Relaxed point defects in MgIn4ON4 (Pmn21)

Each is one defect in a periodic cell, named by the atoms that it adds and removes. Nearby atoms may have rearranged, and its site needn't be the most stable one. Unless it was free, the lattice is the bulk crystal's, which may come from another functional.

One O vacancy (In48Mg12N48O11, charge +2), relaxed in r2SCAN+rVV10:
119
Lattice="0 0 9.7777 10.4643 0 0 0 17.4024 0" pbc="T T T"
Mg 0.002 0.782 0.049
Mg 3.538 0.816 0.005
Mg 6.929 0.816 0.006
In 0 14.909 0.035
In 3.517 14.891 0.007
In 6.948 14.89 0.007
O 1.785 0.763 1.131
O 8.682 0.762 1.132
O 5.233 0.744 1.18
N 1.739 4.222 1.22
N 5.231 4.239 1.232
N 8.722 4.221 1.22
N 1.741 7.805 1.192
N 5.231 7.813 1.194
N 8.72 7.805 1.192
N 1.741 11.384 1.215
N 5.231 11.394 1.219
N 8.72 11.383 1.214
N 1.751 14.983 1.251
N 5.232 15.019 1.273
N 8.713 14.981 1.251
Mg 2.151 16.638 2.279
Mg 8.317 16.637 2.28
In 1.746 6.03 2.397
In 5.231 6.043 2.409
In 8.715 6.03 2.397
In 1.747 9.579 2.396
In 5.232 9.589 2.402
In 8.716 9.579 2.396
In 1.759 13.161 2.407
In 5.232 13.179 2.412
In 8.703 13.16 2.407
In 1.759 2.499 2.474
In 5.232 2.507 2.485
In 8.705 2.498 2.474
Mg 5.234 16.646 2.52
N 3.482 6.023 3.648
N 6.978 6.023 3.648
N 10.462 5.991 3.641
N 3.485 9.594 3.645
N 6.977 9.593 3.646
N 10.463 9.568 3.638
N -0.001 2.282 3.684
N 3.486 2.39 3.701
N 6.977 2.389 3.701
N 3.487 13.178 3.667
N 6.975 13.178 3.668
N 10.463 13.153 3.65
O 3.541 16.661 3.659
O 6.927 16.659 3.659
In 3.486 4.231 4.833
In 6.974 4.23 4.833
In 10.462 4.212 4.831
In -0.001 7.78 4.844
In 3.488 7.806 4.846
In 6.974 7.805 4.846
In 3.49 11.365 4.846
In 6.971 11.364 4.847
In 10.463 11.316 4.854
In 3.508 14.887 4.94
In 6.956 14.886 4.941
Mg 3.503 0.797 4.979
Mg 6.964 0.795 4.979
In 0 14.667 5.1
Mg 0.001 1.057 5.275
O 1.766 0.764 6.117
O 5.234 0.759 6.08
O 8.701 0.763 6.117
N 1.735 4.22 6.081
N 5.229 4.249 6.075
N 8.724 4.22 6.081
N 1.741 7.806 6.088
N 5.23 7.812 6.09
N 8.72 7.806 6.088
N 1.741 11.386 6.095
N 5.23 11.38 6.096
N 8.719 11.386 6.096
N 1.759 15.007 6.167
N 5.231 14.998 6.17
N 8.704 15.007 6.168
In 5.232 2.536 7.341
In 1.741 6.023 7.283
In 5.231 6.031 7.286
In 8.72 6.023 7.283
In 1.744 9.583 7.291
In 5.231 9.589 7.291
In 8.719 9.583 7.291
In 1.757 13.136 7.331
In 8.707 13.136 7.331
In 5.231 13.158 7.289
In 1.772 2.553 7.417
In 8.692 2.553 7.417
Mg 1.756 16.637 7.428
Mg 5.233 16.637 7.391
Mg 8.711 16.637 7.429
N 3.483 6.015 8.533
N 6.977 6.015 8.533
N 10.462 6.009 8.534
N 3.486 9.596 8.535
N 6.976 9.596 8.535
N 10.463 9.597 8.535
O 0.001 16.65 8.518
O 3.498 16.654 8.516
O 6.968 16.654 8.516
N -0.001 2.404 8.585
N 3.516 2.442 8.587
N 6.947 2.441 8.587
N -0.001 13.177 8.557
N 3.497 13.159 8.555
N 6.964 13.159 8.554
In 10.463 4.232 9.744
In -0.001 7.8 9.722
In 3.487 7.803 9.726
In 6.975 7.802 9.726
In 0 11.362 9.746
In 3.496 4.247 9.756
In 6.966 4.247 9.756
In 3.491 11.356 9.751
In 6.972 11.356 9.75

One O vacancy (In48Mg12N48O11, charge +1, atomic moments summing to 0.5 μB), relaxed in r2SCAN+rVV10:
119
Lattice="0 0 9.7777 10.4643 0 0 0 17.4024 0" pbc="T T T"
Mg 3.522 0.796 0.023
Mg 6.944 0.796 0.023
In 0.001 14.901 0.029
In 3.509 14.885 0
In 6.957 14.885 0.001
Mg 0.001 0.77 0.057
O 1.774 0.748 1.154
O 5.233 0.747 1.177
O 8.692 0.747 1.155
N 1.74 4.22 1.227
N 5.231 4.234 1.232
N 8.722 4.219 1.228
N 1.74 7.803 1.206
N 5.23 7.81 1.202
N 8.721 7.803 1.206
N 1.741 11.385 1.217
N 5.23 11.393 1.209
N 8.72 11.384 1.217
N 1.756 14.978 1.237
N 8.71 14.978 1.237
N 5.233 15.009 1.252
In 1.744 6.026 2.409
In 5.231 6.036 2.413
In 8.717 6.025 2.409
In 1.743 9.589 2.404
In 5.231 9.597 2.399
In 8.719 9.588 2.404
In 1.745 13.17 2.415
In 5.232 13.183 2.406
In 8.718 13.17 2.415
Mg 2.043 16.615 2.352
Mg 8.425 16.615 2.354
In 1.754 2.49 2.484
In 5.232 2.499 2.486
In 8.71 2.489 2.484
Mg 5.234 16.631 2.503
N 3.487 9.592 3.648
N 6.973 9.592 3.648
O 3.54 16.658 3.643
O 6.927 16.657 3.643
N -0.001 2.31 3.7
N 3.488 2.392 3.705
N 6.975 2.392 3.705
N 3.484 6.019 3.658
N 6.976 6.019 3.658
N 10.462 5.995 3.658
N 10.463 9.589 3.654
N -0.001 13.189 3.667
N 3.489 13.177 3.661
N 6.973 13.177 3.661
In 3.487 4.224 4.846
In 6.975 4.224 4.846
In 10.463 4.202 4.845
In 10.463 7.794 4.849
In 3.489 11.372 4.847
In 6.973 11.371 4.846
In 3.488 7.807 4.851
In 6.973 7.807 4.851
In 10.463 11.374 4.853
In -0.001 14.94 4.918
In 3.495 14.891 4.941
In 6.97 14.89 4.941
Mg 3.501 0.785 4.971
Mg 6.966 0.784 4.971
Mg 0.001 0.913 5.169
O 1.764 0.762 6.106
O 5.234 0.756 6.079
O 8.703 0.761 6.107
N 1.738 4.221 6.096
N 5.23 4.24 6.093
N 8.722 4.221 6.096
N 1.741 7.806 6.096
N 5.23 7.809 6.098
N 8.719 7.806 6.095
N 1.743 11.382 6.095
N 5.23 11.376 6.095
N 8.718 11.382 6.096
N 1.743 15.01 6.147
N 8.72 15.008 6.15
N 5.232 14.997 6.157
In 1.74 6.023 7.291
In 5.231 6.028 7.296
In 8.721 6.022 7.291
In 1.742 9.592 7.292
In 5.231 9.593 7.296
In 8.72 9.592 7.292
In 1.731 13.17 7.286
In 5.232 13.163 7.285
In 8.73 13.168 7.288
In 1.76 2.529 7.406
In 5.232 2.52 7.358
In 8.705 2.529 7.406
Mg 1.753 16.625 7.413
Mg 5.233 16.629 7.389
Mg 8.714 16.624 7.414
N 3.483 6.014 8.544
N 6.977 6.013 8.544
N 10.462 6.009 8.545
N 3.484 9.593 8.541
N 6.977 9.593 8.541
N 10.462 9.594 8.542
N 3.482 13.16 8.53
N 6.979 13.159 8.533
O 0.002 16.651 8.517
O 3.497 16.654 8.511
O 6.97 16.654 8.511
N 0 2.4 8.598
N 3.505 2.426 8.593
N 6.959 2.426 8.593
N 10.463 13.171 8.551
In 3.485 7.804 9.735
In 6.977 7.804 9.735
In 10.463 7.802 9.733
In 3.483 11.371 9.741
In 6.978 11.37 9.742
In 10.463 11.371 9.743
In 3.492 4.235 9.756
In 6.97 4.235 9.756
In 10.463 4.225 9.75

One N vacancy (In48Mg12N47O12, charge +1), loosely relaxed in r2SCAN+rVV10:
119
Lattice="0 0 9.7777 10.4643 0 0 0 17.4024 0" pbc="T T T"
Mg 3.485 0.775 0.048
In 3.485 14.908 0.025
In 6.977 14.907 0.025
In 10.463 14.906 0.026
Mg 0.002 0.771 0.051
Mg 6.982 0.773 0.05
O 1.743 0.757 1.174
O 5.233 0.754 1.164
O 8.724 0.756 1.174
N 5.232 4.229 1.231
N 5.232 7.806 1.229
N 1.74 11.381 1.207
N 5.229 11.38 1.197
N 8.719 11.382 1.207
N 1.741 14.999 1.246
N 5.23 14.999 1.24
N 8.719 14.999 1.246
N 1.726 4.247 1.254
N 8.738 4.25 1.257
N 1.729 7.789 1.251
N 8.736 7.786 1.254
In 5.231 6.021 2.415
In 1.751 9.612 2.41
In 5.23 9.611 2.408
In 8.711 9.612 2.41
In 1.744 13.184 2.399
In 5.229 13.183 2.391
In 8.716 13.184 2.399
In 1.754 2.48 2.484
In 5.232 2.48 2.481
In 8.71 2.48 2.483
In 1.709 6.022 2.458
In 8.759 6.022 2.46
Mg 1.748 16.623 2.495
Mg 5.233 16.623 2.49
Mg 8.719 16.622 2.495
O 0.001 16.667 3.612
O 3.491 16.656 3.613
O 6.974 16.656 3.613
N -0.001 2.422 3.699
N 3.49 2.398 3.706
N 6.973 2.398 3.705
N 3.471 6.014 3.678
N 6.994 6.014 3.67
N 3.489 9.595 3.661
N 6.971 9.596 3.66
N 10.463 9.577 3.652
N 3.489 13.166 3.652
N 6.97 13.166 3.651
N 10.462 13.16 3.652
In 0 7.801 4.831
Mg 0.001 0.775 4.95
Mg 6.973 0.766 4.95
In -0.001 4.212 4.851
In 3.501 4.205 4.862
In 6.965 4.206 4.859
In 3.5 7.817 4.859
In 6.966 7.817 4.856
In 3.492 11.385 4.858
In 6.969 11.385 4.857
In 10.462 11.379 4.858
In 3.489 14.906 4.911
In 6.972 14.905 4.91
In 10.463 14.907 4.909
Mg 3.494 0.766 4.95
O 1.743 0.76 6.063
O 5.233 0.76 6.077
O 8.722 0.759 6.064
N 5.233 4.232 6.122
N 8.731 4.248 6.09
N 1.733 4.252 6.088
N 1.728 7.787 6.077
N 5.233 7.802 6.113
N 8.736 7.79 6.077
N 1.742 11.377 6.102
N 5.23 11.376 6.117
N 8.717 11.376 6.102
N 1.742 15.001 6.127
N 5.23 15.001 6.132
N 8.718 15 6.127
In 1.745 6.026 7.314
In 5.234 6.023 7.317
In 8.721 6.026 7.312
In 1.735 9.592 7.289
In 5.233 9.592 7.314
In 8.726 9.592 7.292
In 1.74 13.188 7.285
In 5.23 13.19 7.292
In 8.719 13.187 7.285
In 1.736 2.497 7.362
In 5.233 2.495 7.39
In 8.725 2.496 7.364
Mg 1.743 16.624 7.382
Mg 5.233 16.622 7.387
Mg 8.722 16.623 7.382
N 3.472 9.57 8.549
N 10.463 9.58 8.549
N 3.482 13.171 8.539
N 6.977 13.17 8.539
N 10.461 13.171 8.539
O 0 16.656 8.501
O 3.486 16.658 8.5
O 6.979 16.658 8.501
N 3.472 2.425 8.593
N 6.99 2.425 8.599
N 10.463 2.413 8.591
N 0 6.017 8.558
N 3.483 6.018 8.561
N 6.983 6.017 8.563
N 6.99 9.568 8.555
In 0 4.219 9.747
In 3.482 11.38 9.728
In 6.978 11.38 9.73
In 10.462 11.383 9.733
In 3.481 4.23 9.764
In 6.983 4.231 9.767
In 0 7.805 9.751
In 3.482 7.796 9.767
In 6.983 7.794 9.77

One Mg vacancy (In48Mg11N48O12, charge -2), loosely relaxed in r2SCAN+rVV10:
119
Lattice="0 0 9.7777 10.4643 0 0 0 17.4024 0" pbc="T T T"
Mg 3.517 0.791 0.029
Mg 6.952 0.792 0.029
In 3.475 14.947 0.038
In 6.99 14.947 0.038
In 0.002 15.053 0.009
O 5.235 0.765 1.145
N 1.745 4.225 1.219
N 5.233 4.226 1.209
N 8.719 4.226 1.219
N 1.742 7.818 1.231
N 5.232 7.82 1.222
N 8.722 7.818 1.232
N 1.741 11.376 1.233
N 5.231 11.377 1.217
N 8.722 11.377 1.233
N 5.232 15.008 1.245
N 1.738 14.999 1.26
N 8.727 14.999 1.259
O 2.116 0.738 1.363
O 8.354 0.739 1.361
In 1.739 6.005 2.403
In 5.232 6.013 2.4
In 8.724 6.005 2.403
In 1.742 9.597 2.431
In 5.232 9.601 2.427
In 8.722 9.598 2.431
In 1.732 13.197 2.398
In 5.232 13.192 2.388
In 8.732 13.198 2.398
In 1.759 2.448 2.458
In 8.707 2.448 2.459
In 5.233 2.475 2.478
Mg 1.778 16.633 2.507
Mg 8.692 16.634 2.506
Mg 5.235 16.655 2.477
N 3.488 6.04 3.65
N 3.491 13.155 3.641
N 6.972 13.155 3.641
O 0.004 16.645 3.625
N 0.001 2.406 3.685
N 3.506 2.436 3.725
N 6.959 2.436 3.725
N -0.001 6.024 3.661
N 6.974 6.041 3.65
N 0 9.598 3.687
N 3.489 9.6 3.681
N 6.975 9.601 3.681
N -0.001 13.17 3.669
O 3.532 16.626 3.651
O 6.94 16.627 3.65
In 0 4.204 4.844
In 3.491 4.236 4.848
In 6.972 4.236 4.848
Mg 0.004 0.779 4.934
Mg 3.5 0.781 4.928
Mg 6.971 0.781 4.928
In 0 7.794 4.867
In 3.487 7.801 4.866
In 6.977 7.802 4.867
In 0 11.394 4.874
In 3.486 11.394 4.87
In 6.978 11.395 4.87
In 0 14.922 4.935
In 3.508 14.891 4.911
In 6.957 14.891 4.911
O 1.766 0.744 6.022
O 8.705 0.745 6.022
O 5.235 0.747 6.052
N 1.75 4.253 6.089
N 5.231 4.279 6.103
N 8.712 4.255 6.088
N 1.744 7.809 6.12
N 5.232 7.818 6.118
N 8.72 7.811 6.12
N 1.745 11.396 6.127
N 5.232 11.393 6.122
N 8.718 11.396 6.127
N 1.771 14.977 6.109
N 8.692 14.977 6.109
N 5.232 14.977 6.151
In 5.234 2.513 7.324
In 1.735 6.007 7.317
In 5.232 6.031 7.324
In 8.729 6.009 7.317
In 1.741 9.6 7.309
In 5.232 9.604 7.312
In 8.723 9.601 7.31
In 1.729 13.212 7.321
In 5.232 13.191 7.326
In 8.735 13.213 7.321
In 1.732 2.48 7.354
In 8.736 2.483 7.353
Mg 1.739 16.627 7.36
Mg 5.235 16.625 7.368
Mg 8.73 16.629 7.359
O 0.002 16.426 8.242
N 0 2.435 8.507
N 3.503 2.415 8.542
N 6.963 2.415 8.541
O 3.505 16.651 8.475
O 6.963 16.651 8.476
N -0.001 6.019 8.578
N 3.484 6.024 8.569
N 6.979 6.025 8.568
N 0 9.601 8.563
N 3.486 9.598 8.559
N 6.977 9.599 8.559
N -0.001 13.188 8.59
N 3.483 13.181 8.571
N 6.98 13.182 8.571
In 0 4.144 9.73
In 3.481 4.194 9.737
In 6.984 4.194 9.737
In 0 7.804 9.755
In 3.483 7.808 9.758
In 6.982 7.808 9.758
In 0 11.399 9.753
In 3.48 11.387 9.755
In 6.984 11.388 9.755

One Mg vacancy (In48Mg11N48O12, charge -1, atomic moments summing to 0.7 μB), relaxed in r2SCAN+rVV10:
119
Lattice="0 0 9.7777 10.4643 0 0 0 17.4024 0" pbc="T T T"
Mg 3.519 0.771 0.046
Mg 6.947 0.769 0.047
In 0 4.238 0.035
In 3.477 14.932 0.03
In 6.989 14.931 0.03
O 5.233 0.758 1.162
N 1.753 4.219 1.243
N 5.231 4.217 1.228
N 8.709 4.218 1.241
N 1.743 7.812 1.234
N 5.233 7.812 1.229
N 8.722 7.81 1.233
N 1.742 11.377 1.224
N 5.232 11.371 1.213
N 8.723 11.375 1.224
N 1.736 15.004 1.244
N 5.232 15 1.236
N 8.729 15.002 1.244
O 2.078 0.756 1.343
O 8.388 0.754 1.343
In 1.746 6.018 2.423
In 5.233 6.016 2.411
In 8.718 6.016 2.421
In 1.744 9.604 2.427
In 5.233 9.601 2.427
In 8.723 9.602 2.427
In 1.732 13.2 2.387
In 5.232 13.185 2.385
In 8.733 13.198 2.387
In 1.762 2.442 2.488
In 8.705 2.441 2.486
In 5.233 2.465 2.491
Mg 1.769 16.634 2.49
Mg 5.234 16.633 2.477
Mg 8.698 16.632 2.49
N 3.488 13.154 3.634
N 6.975 13.152 3.633
O 0.002 16.643 3.617
O 3.524 16.624 3.639
O 6.943 16.622 3.638
N 0 2.403 3.707
N 3.507 2.431 3.745
N 6.958 2.43 3.744
N -0.001 6.021 3.671
N 3.491 6.035 3.667
N 6.973 6.032 3.668
N 0.001 9.594 3.681
N 3.488 9.596 3.677
N 6.977 9.594 3.677
N 0 13.166 3.656
In -0.001 4.208 4.845
Mg 0.002 0.759 4.933
Mg 3.508 0.76 4.923
Mg 6.959 0.758 4.922
In 3.503 4.238 4.855
In 6.964 4.236 4.856
In 0 7.803 4.87
In 3.49 7.81 4.873
In 6.976 7.808 4.873
In 0.001 11.393 4.865
In 3.486 11.393 4.862
In 6.981 11.391 4.863
In 0.001 14.91 4.922
In 3.504 14.884 4.905
In 6.961 14.882 4.904
O 1.768 0.737 6.027
O 8.7 0.734 6.026
O 5.234 0.742 6.06
N 8.72 4.247 6.108
N 1.745 4.252 6.103
N 5.233 4.267 6.126
N 1.743 7.807 6.122
N 5.233 7.812 6.124
N 8.722 7.804 6.123
N 1.744 11.391 6.12
N 5.232 11.387 6.113
N 8.721 11.389 6.12
N 1.766 14.976 6.105
N 5.232 14.976 6.139
N 8.698 14.972 6.104
In 1.836 2.468 7.294
In 5.231 2.497 7.334
In 8.626 2.461 7.296
In 1.744 6.023 7.322
In 5.232 6.035 7.335
In 8.721 6.02 7.324
In 1.743 9.605 7.31
In 5.233 9.606 7.311
In 8.723 9.603 7.31
In 1.731 13.205 7.313
In 5.233 13.186 7.313
In 8.735 13.203 7.313
Mg 1.747 16.61 7.36
Mg 5.234 16.611 7.37
Mg 8.721 16.606 7.359
N 10.463 2.666 8.339
O 0.001 16.512 8.262
O 6.963 16.649 8.476
O 3.505 16.65 8.476
N 3.508 2.406 8.571
N 6.953 2.404 8.572
N 0 6.017 8.578
N 3.483 6.017 8.579
N 6.98 6.016 8.579
N 0.001 9.6 8.562
N 3.487 9.593 8.558
N 6.978 9.592 8.558
N 0 13.202 8.581
N 3.485 13.174 8.559
N 6.979 13.173 8.559
In 0.001 11.409 9.747
In 3.487 4.201 9.754
In 6.976 4.199 9.754
In 0.001 7.818 9.763
In 3.486 7.812 9.763
In 6.979 7.811 9.762
In 3.483 11.386 9.75
In 6.983 11.385 9.75
In 0.001 15.068 9.771

One In vacancy (In47Mg12N48O12, charge -3), loosely relaxed in r2SCAN+rVV10:
119
Lattice="0 0 9.7777 10.4643 0 0 0 17.4024 0" pbc="T T T"
Mg 0.007 0.617 0.014
Mg 3.477 0.73 0.05
Mg 6.994 0.729 0.049
In 0 4.225 0.002
In 3.4 14.911 0.029
In 7.046 14.906 0.025
O 1.754 0.77 1.183
O 5.235 0.752 1.163
O 8.718 0.765 1.183
N 5.231 4.232 1.232
N 1.746 7.799 1.245
N 5.234 7.793 1.235
N 8.72 7.795 1.245
N 1.745 11.372 1.217
N 5.235 11.37 1.194
N 8.724 11.364 1.214
N 5.226 14.999 1.176
N 1.747 4.242 1.255
N 8.715 4.239 1.254
N 8.661 15.04 1.299
N 1.768 15.055 1.283
In 8.761 13.247 2.321
In 1.713 13.266 2.318
In 1.746 6.025 2.45
In 5.232 6.015 2.44
In 1.743 9.621 2.418
In 5.234 9.612 2.41
In 8.725 9.616 2.419
In 5.234 13.211 2.356
In 1.737 2.476 2.485
In 5.232 2.476 2.475
In 8.728 2.473 2.485
In 8.718 6.022 2.45
Mg 1.739 16.619 2.495
Mg 5.234 16.594 2.46
Mg 8.736 16.618 2.494
N 0.004 13.145 3.639
N 3.491 13.139 3.615
N 6.98 13.138 3.612
O 0.003 16.689 3.642
O 3.524 16.685 3.617
O 6.95 16.682 3.614
N 0 2.407 3.72
N 3.493 2.415 3.7
N 6.971 2.414 3.7
N 0 6.006 3.702
N 3.492 6.007 3.701
N 6.972 6.005 3.701
N 0.002 9.577 3.674
N 3.494 9.575 3.664
N 6.973 9.573 3.665
In 3.487 11.396 4.841
In 6.978 11.394 4.841
Mg 3.506 0.774 4.941
Mg 6.961 0.773 4.94
In -0.001 4.202 4.891
In 3.484 4.2 4.886
In 6.98 4.198 4.887
In 0.001 7.811 4.882
In 3.49 7.812 4.878
In 6.975 7.811 4.879
In 0.003 11.398 4.856
In 0.001 14.893 4.888
In 3.485 14.886 4.86
In 6.981 14.885 4.858
Mg 0.002 0.767 4.982
O 1.787 0.786 6.028
O 8.679 0.784 6.028
O 5.234 0.766 6.07
N 1.744 4.209 6.149
N 5.232 4.219 6.139
N 8.719 4.207 6.149
N 1.748 7.796 6.128
N 5.232 7.8 6.131
N 8.718 7.795 6.128
N 1.756 11.372 6.096
N 5.233 11.371 6.098
N 8.709 11.369 6.091
N 1.76 14.993 6.084
N 5.233 14.998 6.085
N 8.704 14.992 6.082
In 1.742 6.014 7.326
In 5.232 6.017 7.326
In 8.723 6.012 7.326
In 1.74 9.616 7.31
In 5.234 9.612 7.312
In 8.729 9.614 7.309
In 1.697 13.215 7.32
In 5.23 13.202 7.273
In 8.765 13.211 7.315
In 1.725 2.443 7.412
In 8.742 2.44 7.412
In 5.233 2.472 7.402
Mg 1.709 16.606 7.359
Mg 5.233 16.598 7.366
Mg 8.758 16.603 7.359
O 0 16.944 8.206
N 10.459 13.134 8.525
N 3.493 13.171 8.514
N 6.968 13.167 8.51
O 3.494 16.664 8.455
O 6.972 16.66 8.457
N 3.488 2.398 8.617
N 6.978 2.396 8.617
N 0 6.018 8.58
N 3.487 6.012 8.578
N 6.977 6.01 8.577
N 0.002 9.57 8.563
N 3.489 9.584 8.561
N 6.98 9.582 8.559
N 0.002 2.43 8.657
In 0.004 11.435 9.719
In 3.478 11.409 9.735
In 6.992 11.406 9.733
In 3.48 4.208 9.764
In 6.983 4.207 9.764
In 0.001 7.814 9.768
In 3.486 7.812 9.765
In 6.981 7.81 9.764

One In vacancy (In47Mg12N48O12, charge -2, atomic moments summing to 0.7 μB), loosely relaxed in r2SCAN+rVV10:
119
Lattice="0 0 9.7777 10.4643 0 0 0 17.4024 0" pbc="T T T"
Mg 3.476 0.744 0.049
Mg 10.46 0.68 0
In 7.054 14.907 0.02
Mg 6.991 0.74 0.052
O 5.231 0.746 1.163
O 1.745 0.761 1.178
O 8.718 0.77 1.183
N 1.747 4.239 1.241
N 5.232 4.229 1.222
N 8.716 4.24 1.242
N 1.745 7.796 1.233
N 5.233 7.797 1.221
N 8.719 7.797 1.235
N 1.741 11.358 1.21
N 5.231 11.378 1.194
N 8.722 11.367 1.219
N 5.227 14.997 1.194
N 1.946 15.016 1.41
N 8.61 15.04 1.368
In 8.739 13.224 2.349
In 1.746 6.022 2.439
In 5.233 6.016 2.424
In 8.719 6.023 2.439
In 1.742 9.6 2.418
In 5.234 9.606 2.401
In 8.721 9.606 2.417
In 1.711 13.167 2.38
In 5.24 13.201 2.373
In 1.737 2.486 2.482
In 5.234 2.479 2.472
In 8.725 2.486 2.484
Mg 5.237 16.604 2.473
Mg 1.728 16.669 2.532
Mg 8.724 16.65 2.516
N 3.492 13.149 3.627
N 6.968 13.139 3.637
O 3.512 16.676 3.614
O 6.945 16.686 3.626
O 10.461 16.684 3.644
N 0 2.402 3.713
N 3.492 2.407 3.693
N 6.97 2.411 3.698
N 0 6.011 3.69
N 3.494 6.009 3.685
N 6.97 6.01 3.686
N 3.495 9.577 3.655
N 6.969 9.577 3.659
N 10.463 9.585 3.669
N 10.455 13.151 3.655
In 3.489 11.384 4.844
In 6.974 11.384 4.849
Mg 3.505 0.775 4.941
Mg 6.962 0.78 4.948
In 0 4.206 4.878
In 3.486 4.202 4.87
In 6.979 4.205 4.872
In 0 7.812 4.874
In 3.49 7.81 4.868
In 6.976 7.809 4.869
In 10.457 11.388 4.871
In 3.486 14.893 4.882
In 6.981 14.894 4.873
In 10.456 14.899 4.909
Mg 10.462 0.773 4.983
O 1.784 0.78 6.025
O 8.682 0.778 6.033
O 5.23 0.762 6.07
N 1.746 4.214 6.129
N 5.231 4.218 6.127
N 8.718 4.214 6.131
N 1.747 7.803 6.118
N 5.232 7.8 6.121
N 8.717 7.804 6.12
N 1.757 11.375 6.087
N 5.228 11.369 6.101
N 8.702 11.38 6.099
N 1.755 14.994 6.096
N 5.232 14.998 6.102
N 8.703 14.994 6.104
In 1.741 6.016 7.311
In 5.232 6.016 7.314
In 8.724 6.016 7.312
In 1.733 9.617 7.304
In 5.232 9.604 7.308
In 8.729 9.617 7.307
In 1.691 13.205 7.312
In 5.239 13.191 7.269
In 8.774 13.213 7.333
In 1.725 2.454 7.392
In 5.232 2.478 7.394
In 8.738 2.454 7.395
Mg 1.699 16.616 7.364
Mg 5.236 16.608 7.37
Mg 8.768 16.613 7.376
O 0.005 16.932 8.242
N 0.01 13.115 8.523
N 3.49 13.16 8.507
N 6.971 13.172 8.521
O 3.491 16.656 8.469
O 6.97 16.655 8.474
N 3.482 2.395 8.605
N 6.979 2.394 8.608
N 0 2.45 8.631
N 0 6.022 8.565
N 3.486 6.011 8.564
N 6.978 6.011 8.564
N -0.001 9.566 8.562
N 3.483 9.584 8.552
N 6.978 9.588 8.555
In 3.479 11.394 9.73
In 6.991 11.401 9.734
In 10.459 11.425 9.714
In -0.001 4.234 9.767
In 3.482 4.209 9.752
In 6.983 4.209 9.753
In -0.001 7.807 9.76
In 3.484 7.807 9.753
In 6.982 7.808 9.753
In 3.467 14.896 9.753

One interstitial O atom (In48Mg12N48O13, charge -2), loosely relaxed in r2SCAN+rVV10:
121
Lattice="0 0 9.7777 10.4643 0 0 0 17.4024 0" pbc="T T T"
Mg 0.009 0.781 0.014
Mg 3.484 0.78 0.014
In 6.975 11.383 0.007
In 6.975 14.917 0.048
Mg 6.979 0.759 0.098
In 3.488 14.909 0.056
In 10.462 14.909 0.055
O 1.746 0.748 1.138
O 5.18 0.692 1.145
O 8.777 0.692 1.145
N 1.742 4.253 1.153
N 5.184 4.312 1.185
N 8.766 4.312 1.186
N 1.742 7.839 1.225
N 5.231 7.825 1.242
N 8.718 7.824 1.242
N 1.742 11.399 1.25
N 5.226 11.394 1.249
N 8.722 11.393 1.249
N 1.742 14.983 1.264
N 5.234 14.992 1.275
N 8.716 14.991 1.274
In 1.745 2.523 2.42
In 5.207 2.515 2.359
In 8.747 2.515 2.359
In 1.743 6.018 2.38
In 1.743 9.604 2.434
In 5.23 9.6 2.438
In 8.72 9.6 2.438
In 1.742 13.197 2.445
In 5.231 13.192 2.44
In 8.719 13.192 2.439
In 5.237 6.024 2.45
In 8.714 6.024 2.45
Mg 1.746 16.634 2.466
Mg 5.225 16.638 2.513
Mg 8.731 16.637 2.512
N 6.976 2.383 3.433
N 0.004 2.419 3.635
N 3.484 2.42 3.635
O 0.03 16.634 3.584
O 3.461 16.634 3.584
O 6.978 16.638 3.624
N 0.023 6.048 3.651
N 3.462 6.048 3.651
N 6.975 5.962 3.706
N 0.001 9.617 3.682
N 3.483 9.617 3.681
N 6.974 9.588 3.682
N 3.487 13.186 3.693
N 6.975 13.168 3.689
N 10.462 13.186 3.693
In 3.489 4.223 4.832
In 10.461 4.223 4.832
Mg 0.05 0.786 4.894
Mg 3.441 0.787 4.894
Mg 6.984 0.834 4.911
In 6.976 4.045 4.913
In 0.001 7.81 4.862
In 3.484 7.81 4.863
In 6.974 7.768 4.862
In -0.001 11.394 4.884
In 3.486 11.394 4.884
In 6.975 11.372 4.876
In 3.496 14.946 4.943
In 6.975 14.921 4.948
In 10.455 14.946 4.943
O 8.961 0.577 6.047
O 1.745 0.758 6.029
O 4.991 0.576 6.05
O 6.976 2.27 6.095
N 1.742 4.236 6.081
N 5.153 4.32 6.109
N 8.796 4.321 6.11
N 1.742 7.838 6.11
N 5.229 7.85 6.104
N 8.72 7.85 6.103
N 1.742 11.397 6.136
N 5.232 11.38 6.127
N 8.716 11.381 6.127
N 5.234 14.948 6.165
N 8.715 14.948 6.165
N 1.743 15.008 6.152
In 5.324 2.448 7.318
In 8.627 2.448 7.321
In 1.744 2.496 7.34
In 1.743 6.023 7.274
In 5.225 6.046 7.293
In 8.725 6.046 7.292
In 1.743 9.601 7.326
In 5.233 9.598 7.323
In 8.717 9.599 7.323
In 1.743 13.205 7.315
In 5.233 13.165 7.325
In 8.716 13.165 7.325
Mg 5.196 16.599 7.389
Mg 8.759 16.6 7.389
Mg 1.746 16.654 7.371
N 3.51 2.4 8.539
N 10.441 2.4 8.538
N 0.014 6.064 8.539
N 3.471 6.065 8.54
N 6.975 6.067 8.546
O 0.03 16.618 8.524
O 3.46 16.618 8.525
O 6.978 16.636 8.513
N 3.489 9.609 8.575
N 6.975 9.611 8.578
N 10.461 9.609 8.574
N 0 13.169 8.572
N 3.484 13.169 8.573
N 6.974 13.163 8.583
N 6.975 2.433 8.802
In 3.492 4.225 9.669
In 10.458 4.225 9.669
In 6.975 4.269 9.769
In 3.49 7.807 9.764
In 6.975 7.811 9.769
In 10.46 7.807 9.764
In 0.001 11.386 9.774
In 3.483 11.387 9.775
